Relaxed structures: P-62m Pt2Ge(10-10) on P4/nmm CuMnAs(100)

2 cells of Pt2Ge(10-10) on 2 of CuMnAs(100), with [1-213] along [011]; the film is strained by +3.6% and −4.0% in the plane and +0.9% along its normal. The learned potential PET-MAD placed the film on the substrate, for up to three pairs of terminations. DFT then relaxed up to 6 Å on each side of the interface, with the rest of the substrate held and the rest of the film rigid, and the same atoms of each slab alone.

The interface (14 As, 14 Cu, 12 Ge, 14 Mn and 24 Pt atoms), relaxed in r2SCAN+rVV10:
78
Lattice="3.7767 6.2691 0 -3.7767 6.2691 0 0 0 38.4" pbc="T T F"
Mn 0 2.13 7.443
As 0 4.614 7.443
Cu -1.888 6.269 7.443
Cu 1.888 6.269 7.443
Mn 0 8.399 7.443
As 0 10.883 7.443
Cu 0 0 9.332
Mn -1.888 4.139 9.332
Mn 1.888 4.139 9.332
Cu 0 6.269 9.332
As -1.888 7.924 9.332
As 1.888 7.924 9.332
Mn 0 2.13 11.22
As 0 4.614 11.22
Cu -1.888 6.269 11.22
Cu 1.888 6.269 11.22
Mn 0 8.399 11.22
As 0 10.883 11.22
Cu 0 0 13.108
Mn -1.888 4.139 13.108
Mn 1.888 4.139 13.108
Cu 0 6.269 13.108
As -1.888 7.924 13.108
As 1.888 7.924 13.108
Mn 0 2.134 14.999
As 0.01 4.629 15
Cu -1.877 6.272 14.993
Cu 1.885 6.273 15.003
Mn 0.001 8.398 15.021
As 0.005 10.883 14.977
Cu 0.008 0.027 16.806
Mn -1.863 4.147 16.874
Mn 1.905 4.165 16.92
Cu 0.006 6.362 16.877
As -1.893 7.941 16.876
As 1.912 7.928 16.894
As 0.003 4.589 18.585
As 0.041 10.859 18.603
Cu -1.876 6.246 18.701
Cu 1.911 6.258 18.762
Mn 0.009 2.034 18.882
Mn 0.007 8.327 18.922
Pt -1.95 7.885 20.745
Pt 1.942 8.035 20.735
Pt 0.083 12.066 20.717
Pt -0.055 4.058 20.957
Ge 0.082 6.541 21.223
Ge -1.325 10.179 21.392
Ge 1.814 9.511 22.805
Pt -1.684 5.665 22.869
Pt -0.366 8.442 22.965
Pt 0.395 2.425 23.052
Ge 3.434 6.347 23.092
Pt 1.268 5.198 23.239
Pt 1.789 7.542 24.711
Pt 0.022 10.626 24.703
Ge 1.627 3.229 25.021
Ge -0.386 6.402 24.958
Pt -0.96 3.921 25.165
Pt -2.836 7.038 25.213
Pt 1.56 5.319 26.515
Pt -0.329 8.453 26.515
Ge 2.106 8.606 26.929
Ge 0.218 11.74 26.929
Pt 0.724 2.653 27.307
Pt -1.164 5.788 27.307
Pt 1.281 7.152 28.665
Pt -0.607 10.287 28.665
Ge 0.647 4.703 28.901
Ge -1.242 7.838 28.901
Pt -1.538 3.546 29.172
Pt -3.427 6.681 29.172
Pt 1.026 2.828 30.517
Pt -0.863 5.962 30.517
Pt 2.061 5.492 30.841
Pt 0.172 8.626 30.841
Ge 2.599 7.925 30.891
Ge 0.711 11.059 30.891

The strained slab of P-62m Pt2Ge(10-10) alone (12 Ge and 24 Pt atoms), relaxed in r2SCAN+rVV10:
36
Lattice="3.7767 6.2691 0 -3.7767 6.2691 0 0 0 23.04" pbc="T T F"
Ge 1.76 3.371 6.54
Ge -0.128 6.505 6.54
Pt -0.699 4.061 6.627
Pt -2.588 7.196 6.627
Pt 2.04 7.687 7.024
Pt 0.151 10.822 7.024
Pt 1.353 5.245 8.259
Pt -0.536 8.379 8.258
Ge 3.527 6.395 8.617
Ge 1.638 9.53 8.617
Pt 0.42 2.606 8.718
Pt -1.468 5.74 8.718
Pt 1.83 7.485 10.292
Pt -0.058 10.62 10.292
Ge 1.6 3.262 10.664
Ge -0.288 6.396 10.664
Pt -1 3.899 10.813
Pt -2.888 7.033 10.813
Pt 1.52 5.3 12.129
Pt -0.368 8.435 12.129
Ge 2.067 8.587 12.542
Ge 0.178 11.722 12.542
Pt 0.685 2.635 12.92
Pt -1.204 5.769 12.92
Pt 1.242 7.134 14.278
Pt -0.647 10.268 14.278
Ge 0.607 4.684 14.514
Ge -1.281 7.819 14.514
Pt -1.578 3.528 14.785
Pt -3.466 6.662 14.785
Pt 0.986 2.809 16.13
Pt -0.902 5.944 16.13
Pt 2.021 5.474 16.454
Ge 2.56 7.906 16.504
Pt 0.133 8.608 16.454
Ge 0.671 11.041 16.504
